Relaxed crystal structures

Cs2LiBiBr6 (Fm-3m), relaxed in HSEsol:
{"group": "Fm-3m", "cell": {"a": 11.078}, "sites": [["Cs", "8c", 0.25, 0.25, 0.25], ["Li", "4a", 0, 0, 0], ["Bi", "4b", 0.5, 0.5, 0.5], ["Br", "24e", 0.2453, 0, 0]]}

Li3InBr6 (C2/m), relaxed in HSEsol:
{"group": "C2/m", "cell": {"a": 6.831, "b": 11.769, "c": 6.687, "beta": 111.38}, "sites": [["In", "2a", 0, 0, 0], ["Li", "4h", 0, 0.1486, 0.5], ["Li", "2d", 0.5, 0, 0.5], ["Br", "4i", 0.7592, 0, 0.234], ["Br", "8j", 0.239, 0.1568, 0.2674]]}

LiSbBr6 (R-3), relaxed in HSEsol:
{"group": "R-3", "cell": {"a": 6.609, "c": 18.036}, "sites": [["Sb", "3a", 0, 0, 0], ["Li", "3b", 0, 0, 0.5], ["Br", "18f", 0.3197, 0.3133, 0.0813]]}

LiScBr3 (P-6c2), relaxed in HSEsol:
{"group": "P-6c2", "cell": {"a": 6.72, "c": 6.222}, "sites": [["Li", "2a", 0, 0, 0], ["Sc", "2c", "1/3", "2/3", 0], ["Br", "6k", 0.0045, 0.3302, 0.25]]}

LiYBr2 (P63/mmc), relaxed in HSEsol:
{"group": "P6_3/mmc", "cell": {"a": 3.673, "c": 15.001}, "sites": [["Li", "2a", 0, 0, 0], ["Y", "2d", "2/3", "1/3", 0.25], ["Br", "4f", "1/3", "2/3", 0.106]]}

Li4LaBr5 (R3m), relaxed in HSEsol:
{"group": "R3m", "cell": {"a": 3.81, "c": 51.094}, "sites": [["La", "3a", 0, 0, 0.6667], ["Li", "3a", 0, 0, 0.4083], ["Li", "3a", 0, 0, 0.1362], ["Li", "3a", 0, 0, 0.8639], ["Li", "3a", 0, 0, 0.5917], ["Br", "3a", 0, 0, 0.0448], ["Br", "3a", 0, 0, 0.7722], ["Br", "3a", 0, 0, 0.5], ["Br", "3a", 0, 0, 0.2279], ["Br", "3a", 0, 0, 0.9556]]}

LiBi4Br5 (Cm), relaxed in HSEsol:
{"group": "Cm", "cell": {"a": 14.071, "b": 4.195, "c": 12.02, "beta": 84.96}, "sites": [["Bi", "2a", 0.9194, 0, 0.9904], ["Bi", "2a", 0.5668, 0, 0.0096], ["Bi", "2a", 0.8681, 0, 0.2414], ["Bi", "2a", 0.628, 0, 0.7618], ["Br", "2a", 0.4948, 0, 0.3057], ["Br", "2a", 0.0037, 0, 0.6967], ["Br", "2a", 0.2318, 0, 0.1993], ["Br", "2a", 0.2554, 0, 0.8243], ["Br", "2a", 0.7096, 0, 0.4818], ["Li", "2a", 0.1556, 0, 0.4101]]}

LiCuSnBr6 (R3), relaxed in HSEsol:
{"group": "R3", "cell": {"a": 6.682, "c": 18.469}, "sites": [["Sn", "3a", 0, 0, 0], ["Li", "3a", 0, 0, 0.5233], ["Cu", "3a", 0, 0, 0.7423], ["Br", "9b", 0.3101, 0.3205, 0.0884], ["Br", "9b", 0.675, 0.6783, 0.9257]]}

LiNbI2Br4 (P1), relaxed in HSEsol:
{"group": "P1", "cell": {"a": 7.589, "b": 6.787, "c": 8.78, "alpha": 50.02, "beta": 49.39, "gamma": 57.08}, "sites": [["Nb", "1a", 0, 0, 0], ["Li", "1a", 0.4627, 0.6076, 0.2875], ["I", "1a", 0.421, 0.1713, 0.7008], ["I", "1a", 0.2225, 0.526, 1.0329], ["Br", "1a", 0.7898, 0.4634, -0.014], ["Br", "1a", 0.0582, 0.8788, 0.3132], ["Br", "1a", 0.6007, 0.8746, 0.3047], ["Br", "1a", 0.9378, 0.1647, 0.6959]]}

LiNbI2Br4 (P1), relaxed in HSEsol:
{"group": "P1", "cell": {"a": 7.602, "b": 6.728, "c": 8.909, "alpha": 50.08, "beta": 47.41, "gamma": 57.2}, "sites": [["Nb", "1a", 0, 0, 0], ["Li", "1a", 0.4418, 0.5827, 0.3216], ["Br", "1a", 0.3906, 0.1808, 0.7006], ["I", "1a", 0.2365, 0.5296, 1.0199], ["Br", "1a", 0.7831, 0.4587, 0.0004], ["Br", "1a", 0.0601, 0.8833, 0.305], ["Br", "1a", 0.5948, 0.8531, 0.3253], ["I", "1a", 0.9139, 0.1651, 0.692]]}

LiNbI2Br4 (C2), relaxed in HSEsol:
{"group": "C2", "cell": {"a": 6.813, "b": 11.609, "c": 6.839, "beta": 106.13}, "sites": [["Nb", "2a", 0, 0, 0], ["Li", "2a", 0, 0.3296, 0], ["Br", "4c", 0.1999, 0.1574, 0.2219], ["Br", "4c", 0.7508, -0.0055, 0.2087], ["I", "4c", 0.2273, 0.8403, 0.2564]]}

LiNbI2Br4 (P1), relaxed in HSEsol:
{"group": "P1", "cell": {"a": 6.846, "b": 6.775, "c": 6.818, "alpha": 99.16, "beta": 99.43, "gamma": 120.51}, "sites": [["Nb", "1a", 0, 0, 0], ["Li", "1a", 0.6666, 0.3426, -0.0141], ["I", "1a", 0.0848, 0.4022, 0.2561], ["I", "1a", 0.3985, 0.0722, 0.2464], ["Br", "1a", 0.7649, 0.7559, 0.2146], ["Br", "1a", 0.6419, 0.9569, 0.7764], ["Br", "1a", 0.2376, 0.2151, 0.7738], ["Br", "1a", 0.8974, 0.6121, 0.7651]]}

Na3LiLaBr5 (R3m), relaxed in HSEsol:
{"group": "R3m", "cell": {"a": 3.98, "c": 54.323}, "sites": [["La", "3a", 0, 0, 0.6667], ["Na", "3a", 0, 0, 0.406], ["Li", "3a", 0, 0, 0.1334], ["Na", "3a", 0, 0, 0.8608], ["Na", "3a", 0, 0, 0.5929], ["Br", "3a", 0, 0, 0.04], ["Br", "3a", 0, 0, 0.7723], ["Br", "3a", 0, 0, 0.4946], ["Br", "3a", 0, 0, 0.227], ["Br", "3a", 0, 0, 0.9599]]}

LiNbI2Br4 (C2), relaxed in HSEsol:
{"group": "C2", "cell": {"a": 6.846, "b": 11.552, "c": 6.973, "beta": 107.17}, "sites": [["Nb", "2a", 0, 0, 0], ["Li", "2a", 0, 0.325, 0], ["Br", "4c", 0.2092, 0.1559, 0.2192], ["I", "4c", 0.7568, 0.9992, 0.2473], ["Br", "4c", 0.2284, 0.8503, 0.2119]]}

LiCuTiBr6 (P1), relaxed in HSEsol:
{"group": "P1", "cell": {"a": 6.553, "b": 6.558, "c": 6.522, "alpha": 98.86, "beta": 102.05, "gamma": 120.09}, "sites": [["Ti", "1a", 0, 0, 0], ["Li", "1a", 0.6674, 0.344, 0.0255], ["Cu", "1a", 0.4554, 0.784, 0.3593], ["Br", "1a", 0.0706, 0.3858, 0.2651], ["Br", "1a", 0.7819, 0.7739, 0.2565], ["Br", "1a", 0.404, 0.1041, 0.2708], ["Br", "1a", 0.9116, 0.617, 0.7877], ["Br", "1a", 0.2268, 0.242, 0.7935], ["Br", "1a", 0.5975, 0.9282, 0.7759]]}

LiBiBr6 (P312), relaxed in HSEsol:
{"group": "P312", "cell": {"a": 6.699, "c": 6.749}, "sites": [["Bi", "1a", 0, 0, 0], ["Li", "1c", "1/3", "2/3", 0], ["Br", "6l", 0.3149, 0.3286, 0.2268]]}

LiNbI2Br4 (P1), relaxed in HSEsol:
{"group": "P1", "cell": {"a": 6.701, "b": 6.737, "c": 7.355, "alpha": 64.24, "beta": 113.32, "gamma": 118.77}, "sites": [["Nb", "1a", 0, 0, 0], ["Li", "1a", 0.6757, 0.3242, 0.0027], ["Br", "1a", 0.0479, 0.2184, 0.2279], ["Br", "1a", 0.6385, 0.0899, 0.7751], ["I", "1a", 0.7496, 0.593, 0.2559], ["I", "1a", 0.2499, 0.405, 0.7435], ["Br", "1a", 0.3731, 0.9387, 0.2204], ["Br", "1a", 0.9259, 0.7617, 0.782]]}

LiNbI2Br4 (C2/m), relaxed in HSEsol:
{"group": "C2/m", "cell": {"a": 7.018, "b": 11.695, "c": 6.485, "beta": 92.08}, "sites": [["Nb", "2a", 0, 0, 0], ["Li", "2c", 0, 0, 0.5], ["I", "4i", 0.3273, 0, 0.2409], ["Br", "8j", 0.8637, 0.1507, 0.2269]]}
